Relaxed structures: Pm-3m Pd3Sn(100) on I4/mmm Na3PaF8(001)

2 cells of Pd3Sn(100) on 1 of Na3PaF8(001), with [01-1] along [100]; the film is strained by −5.0% and −5.0% in the plane and +5.4% along its normal. The learned potential PET-MAD placed the film on the substrate, for up to three pairs of terminations. DFT then relaxed up to 6 Å on each side of the interface, with the rest of the substrate held and the rest of the film rigid, and the same atoms of each slab alone.

The interface (32 F, 12 Na, 4 Pa, 18 Pd and 6 Sn atoms), relaxed in r2SCAN+rVV10:
72
Lattice="5.3658 0 0 0 5.3658 0 0 0 48" pbc="T T F"
Na 5.36 2.684 7.435
F 1.279 1.288 8.443
F 4.081 1.289 8.443
F 1.277 4.085 8.443
F 4.084 4.086 8.445
Pa 5.365 0.003 9.73
Na 2.684 2.683 9.77
F 1.289 1.272 11.021
F 4.095 1.29 11.023
F 1.273 4.078 11.019
F 4.083 4.093 11.024
Na 2.682 5.363 12.45
Na 0.001 2.684 12.458
F 1.41 1.41 13.875
F 3.956 1.41 13.875
F 1.41 3.956 13.875
F 3.956 3.956 13.875
Na 0 0 15.147
Pa 2.683 2.683 15.147
F 1.41 1.41 16.42
F 3.956 1.41 16.42
F 1.41 3.956 16.42
F 3.956 3.956 16.42
Na 2.683 0 17.824
Na 0 2.683 17.824
F 1.273 1.273 19.228
F 4.093 1.273 19.228
F 1.273 4.093 19.228
F 4.093 4.093 19.228
Pa 0 0 20.501
Na 2.683 2.683 20.501
F 1.273 1.273 21.774
F 4.093 1.273 21.774
F 1.273 4.093 21.774
F 4.093 4.093 21.774
Na 2.679 0.007 23.177
Na 5.36 2.687 23.184
F 1.407 1.383 24.625
F 3.943 1.455 24.566
F 1.4 3.934 24.561
F 3.937 4.005 24.627
Na 5.351 0.014 25.87
Pa 2.67 2.696 25.867
F 3.951 1.395 27.098
F 1.382 4 27.089
F 1.393 1.478 27.182
F 3.939 3.918 27.184
Na 2.662 0.015 28.062
Pd 4.325 1.079 30.197
Pd 1.613 1.693 30.19
Pd 3.697 3.733 30.195
Pd 0.985 4.348 30.203
Sn 2.653 0.035 32.076
Sn 5.332 2.712 32.146
Pd 5.335 0.031 32.539
Pd 2.647 2.719 32.532
Pd 3.682 1.055 34.489
Pd 1.005 1.693 34.506
Pd 4.294 3.741 34.506
Pd 1.617 4.38 34.492
Sn 2.65 0.035 36.667
Pd 5.333 0.036 36.684
Pd 2.65 2.719 36.684
Sn 5.333 2.718 36.667
Pd 1.31 1.377 38.781
Pd 3.994 1.378 38.779
Pd 1.311 4.061 38.779
Pd 3.993 4.059 38.781
Sn 2.655 0.036 40.844
Sn 5.338 2.719 40.844
Pd 5.337 0.037 40.866
Pd 2.655 2.72 40.866

The strained slab of Pm-3m Pd3Sn(100) alone (18 Pd and 6 Sn atoms), relaxed in r2SCAN+rVV10:
24
Lattice="5.3658 0 0 0 5.3658 0 0 0 24" pbc="T T F"
Pd 3.626 1.041 6.716
Pd 0.943 1.738 6.716
Pd 4.323 3.724 6.716
Pd 1.64 4.421 6.716
Pd 5.315 0.048 8.745
Pd 2.633 2.731 8.745
Sn 2.632 0.048 8.928
Sn 5.316 2.731 8.928
Pd 1.323 1.358 10.948
Pd 4.005 1.422 10.948
Pd 1.259 4.041 10.948
Pd 3.942 4.105 10.947
Sn 2.632 0.048 13.05
Sn 5.315 2.731 13.05
Pd 5.315 0.049 13.066
Pd 2.632 2.732 13.066
Pd 1.292 1.39 15.164
Pd 3.976 1.391 15.161
Pd 1.293 4.074 15.161
Pd 3.975 4.072 15.164
Sn 2.637 0.049 17.227
Pd 5.319 0.05 17.249
Pd 2.637 2.733 17.249
Sn 5.319 2.732 17.227

The interface (32 F, 12 Na, 4 Pa, 18 Pd and 6 Sn atoms), relaxed in r2SCAN+rVV10:
72
Lattice="5.3658 0 0 0 5.3658 0 0 0 48" pbc="T T F"
Na 5.36 2.684 7.007
F 1.279 1.288 8.015
F 4.081 1.289 8.015
F 1.277 4.085 8.016
F 4.084 4.086 8.017
Pa 5.365 0.003 9.302
Na 2.684 2.683 9.342
F 1.289 1.272 10.594
F 4.095 1.29 10.595
F 1.273 4.078 10.592
F 4.083 4.093 10.596
Na 0.001 2.684 12.031
Na 2.682 5.363 12.022
F 1.41 1.41 13.447
F 3.956 1.41 13.447
F 1.41 3.956 13.447
F 3.956 3.956 13.447
Na 0 0 14.72
Pa 2.683 2.683 14.72
F 1.41 1.41 15.992
F 3.956 1.41 15.992
F 1.41 3.956 15.992
F 3.956 3.956 15.992
Na 2.683 0 17.397
Na 0 2.683 17.397
F 1.273 1.273 18.801
F 4.093 1.273 18.801
F 1.273 4.093 18.801
F 4.093 4.093 18.801
Pa 0 0 20.073
Na 2.683 2.683 20.073
F 1.273 1.273 21.346
F 4.093 1.273 21.346
F 1.273 4.093 21.346
F 4.093 4.093 21.346
Na 0 2.68 22.774
Na 2.683 5.361 22.769
F 1.411 1.399 24.206
F 3.952 1.408 24.197
F 1.414 3.946 24.201
F 3.954 3.954 24.212
Pa 2.682 2.673 25.479
Na 5.365 5.356 25.479
F 3.95 1.394 26.748
F 1.411 1.408 26.76
F 1.409 3.945 26.752
F 3.949 3.933 26.771
Na 2.677 5.355 27.745
Pd 1.548 1.118 30.449
Pd 3.953 4.024 30.43
Sn 4.207 1.324 30.53
Sn 1.299 3.822 30.53
Pd 0.084 2.583 32.541
Pd 2.768 2.544 32.573
Pd 0.042 5.265 32.553
Pd 2.725 5.224 32.667
Pd 1.332 1.27 34.653
Pd 4.159 3.853 34.655
Sn 4.031 1.182 34.777
Sn 1.458 3.94 34.781
Pd 0.062 2.561 36.82
Pd 2.745 2.561 36.82
Pd 0.062 5.244 36.82
Pd 2.745 5.244 36.82
Pd 1.405 1.219 38.889
Pd 4.088 3.902 38.889
Sn 4.09 1.22 38.965
Sn 1.407 3.903 38.965
Pd 0.064 2.562 40.956
Pd 2.748 2.562 40.956
Pd 0.065 5.245 40.956
Pd 2.747 5.245 40.956

The strained slab of Pm-3m Pd3Sn(100) alone (18 Pd and 6 Sn atoms), relaxed in r2SCAN+rVV10:
24
Lattice="5.3658 0 0 0 5.3658 0 0 0 24" pbc="T T F"
Pd 1.406 1.216 6.69
Pd 4.089 3.899 6.69
Sn 4.089 1.216 6.845
Sn 1.406 3.899 6.845
Pd 0.065 2.558 8.841
Pd 2.747 2.558 8.841
Pd 0.065 5.24 8.841
Pd 2.748 5.24 8.841
Pd 1.406 1.216 10.902
Pd 4.089 3.899 10.902
Sn 4.088 1.216 11.047
Sn 1.406 3.899 11.047
Pd 0.064 2.557 13.071
Pd 2.747 2.557 13.071
Pd 0.064 5.24 13.071
Pd 2.747 5.24 13.071
Pd 1.407 1.215 15.14
Pd 4.09 3.898 15.14
Sn 4.092 1.216 15.217
Sn 1.409 3.899 15.217
Pd 0.066 2.558 17.207
Pd 2.75 2.558 17.208
Pd 0.067 5.241 17.208
Pd 2.749 5.241 17.207
